Relaxed surfaces of AlGe11CrRu11 (P3)

Miller indices refer to the conventional cell with roughly a = 6.8 Å, c = 8.5 Å. A slab's termination, or an adsorbate's site, needn't be the most stable one. Unless it was free, the lattice is the bulk crystal's, which may come from another functional.

A (2-1-11) slab (4 Al, 4 Cr, 44 Ge and 44 Ru atoms, net moment 14.6 μB), relaxed in r2SCAN with the first 39 atoms held:
96
Lattice="10.8733 0 0 4.437 9.9268 0 0 0 27.7217" pbc="T T F"
Ge 4.7 0.377 11.492
Ge 6.723 8.651 11.456
Ge 8.758 3.328 11.646
Cr 0.177 0.115 11.717
Ru 4.147 2.741 11.748
Ge 12.769 4.3 12.032
Ru 4.75 7.235 12.044
Ru 6.358 4.711 12.103
Ge 10.989 6.724 12.464
Ge 13.48 8.378 12.528
Al 2.209 1.432 12.694
Ru 8.544 0.796 12.837
Ru 9.051 8.218 12.819
Ru 10.743 2.775 13.035
Ge 6.209 2.43 13.056
Ru 9.063 5.249 13.194
Ge 4.422 4.825 13.544
Ge 7.025 6.574 13.628
Ge 11.007 9.487 13.76
Ru 13.444 6.367 13.9
Ru 6.345 8.932 13.881
Ge 10.641 0.588 14.178
Ru 4.195 0.884 14.151
Ru 2.519 3.417 14.221
Ge 8.868 2.992 14.623
Ge 11.282 4.644 14.659
Ge 4.467 7.596 14.813
Cr 6.76 4.383 14.884
Ru 10.73 7.009 14.915
Ru 6.896 1.576 15.211
Ge 8.478 8.568 15.199
Ru 12.941 8.979 15.27
Ge 2.261 1.065 15.631
Ge 4.752 2.719 15.695
Al 8.791 5.7 15.861
Ru 11.196 2.559 15.986
Ru 4.253 5.064 16.004
Ge 12.791 6.698 16.223
Ru 6.453 7.043 16.202
Ge 6.58 6.141 7.244
Ge 8.599 0.866 7.651
Ru 4.762 7.68 7.791
Ru 6.408 2.083 8.013
Ru 4.761 4.762 8.212
Ge 13.513 6.118 8.211
Ge 11.033 4.361 8.297
Cr 8.839 5.704 8.491
Ge 6.623 9.033 8.509
Ru 12.851 8.449 8.683
Ge 10.531 9.728 8.776
Ru 10.707 0.318 8.99
Ru 9.05 2.869 9.009
Ge 4.227 2.425 9.144
Ge 6.933 4.084 9.318
Al 10.919 7.046 9.47
Ru 2.321 4.001 9.619
Ru 6.452 6.472 9.714
Ru 8.674 8.413 9.887
Ge 4.009 8.034 9.967
Ru 2.48 0.962 10.117
Ge 11.341 2.353 10.221
Ge 8.712 0.561 10.372
Ge 4.408 5.143 10.6
Ru 6.857 2.093 10.772
Ru 10.644 4.697 10.761
Ge 8.542 6.243 11
Ru 12.907 6.54 10.978
Ru 11.255 9.047 11.088
Ru 4.783 9.519 16.33
Ge 11.007 9.083 16.694
Ge 9.192 0.953 16.761
Ru 4.719 0.679 17.023
Ru 8.494 3.293 17.054
Ge 2.201 3.827 17.179
Ge 6.337 4.852 17.321
Ru 10.734 5.103 17.43
Ru 9.114 7.638 17.37
Ge 4.605 7.35 17.781
Ru 2.052 1.365 18.03
Cr 13.319 8.679 18.001
Ge 7.167 8.966 18.086
Ge 6.575 1.877 18.156
Ru 4.296 3.307 18.337
Ru 13.518 5.971 18.368
Ge 10.655 2.769 18.471
Ge 8.754 5.402 18.846
Al 0.162 0.038 18.947
Ge 11.322 7.022 18.894
Ru 6.697 6.768 18.971
Ru 10.767 9.366 19.1
Ru 8.747 1.266 19.166
Ru 6.892 3.919 19.394
Ge 4.218 1.085 19.452
Ge 4.772 5.339 19.781
Ru 3.899 7.816 20.088
Ge 12.77 9.077 20.459

A (11-22) slab (4 Al, 4 Cr, 44 Ge and 44 Ru atoms, net moment 9.8 μB), relaxed in r2SCAN with the first 37 atoms held:
96
Lattice="10.8733 0 0 0 11.8308 0 0 0 24.9159" pbc="T T F"
Ge 4.275 10.492 10.576
Ru 1.856 4.376 10.662
Ru 1.903 7.412 10.721
Ru 0.177 1.972 10.94
Ge 8.35 7.61 10.943
Ge 4.606 1.643 10.985
Al 10.79 5.915 11.149
Ru 2.373 0.043 11.303
Ge 8.722 0.62 11.404
Ru 6.212 9.402 11.526
Ru 6.252 6.409 11.575
Ge 9.024 3.601 11.778
Ru 4.57 3.944 11.782
Ge 1.749 9.59 11.898
Ge 4.278 7.887 12.018
Ru 6.749 1.935 12.191
Ge 2.115 2.577 12.351
Ru 10.49 8.315 12.391
Ru 10.597 11.305 12.525
Ge 2.408 5.579 12.713
Cr 8.759 5.915 12.789
Ge 6.063 11.527 12.789
Ge 8.612 9.859 12.908
Ru 0.189 4.042 13.1
Ge 6.421 4.576 13.233
Ru 4.001 10.291 13.32
Ru 4.049 1.497 13.378
Ge 10.495 1.694 13.6
Ge 6.751 7.558 13.642
Ru 2.322 7.887 13.597
Al 2.063 0 13.807
Ru 4.519 5.959 13.96
Ge 10.868 6.535 14.061
Ru 8.398 0.494 14.232
Ru 8.358 3.487 14.183
Ge 0.296 9.517 14.435
Ru 6.715 9.859 14.439
Ge 8.894 5.607 7.5
Ru 6.435 11.295 7.536
Cr 4.575 5.726 7.619
Ge 1.712 11.644 7.631
Ge 4.453 9.951 7.696
Ru 6.781 4.237 7.947
Ge 2.178 4.651 7.981
Ru 10.54 10.198 8.146
Ru 10.818 1.359 8.232
Ge 6.102 1.854 8.17
Ge 2.429 7.437 8.255
Al 8.705 0.07 8.507
Ru 8.823 7.932 8.467
Ru 0.253 5.935 8.677
Ge 6.662 6.664 8.754
Ru 4.071 0.471 8.916
Ru 4.104 3.508 8.943
Ge 10.395 3.632 9.08
Ge 6.873 9.435 9.059
Ru 2.453 9.797 9.065
Ge 2.126 1.997 9.295
Ru 4.632 7.913 9.508
Ru 8.333 2.38 9.743
Ge 10.86 8.395 9.671
Ru 8.468 5.359 9.974
Cr 6.621 0.033 10.098
Ge 0.274 11.476 10.066
Ge 3.91 5.664 10.192
Ge 6.486 3.929 10.3
Ru 8.892 9.983 10.482
Ge 3.898 3.699 14.597
Ge 6.393 1.977 14.667
Ru 8.869 7.873 14.766
Ru 1.774 2.37 14.931
Ge 4.292 8.442 14.96
Ru 1.941 5.409 15.187
Cr 0.05 0.003 15.537
Ge 8.145 5.65 15.546
Ge 4.438 11.451 15.463
Ge 10.782 3.975 15.667
Ru 2.338 10.005 15.709
Ru 6.128 4.336 15.841
Ge 8.552 10.504 16.013
Ru 6.301 7.397 16.057
Ru 4.332 1.942 16.225
Ru 6.616 0.104 16.5
Ge 8.883 1.442 16.465
Al 4.213 5.936 16.475
Ru 10.398 6.313 16.522
Ge 1.646 7.648 16.54
Ge 2.258 0.53 16.731
Ru 10.497 9.276 16.658
Ru 8.7 3.779 16.98
Ge 2.454 3.505 17.086
Ru 0.304 2.032 17.198
Ge 8.539 7.841 17.24
Ge 6.008 9.626 17.157
Ru 3.945 8.267 17.314
Ge 6.532 2.487 17.409
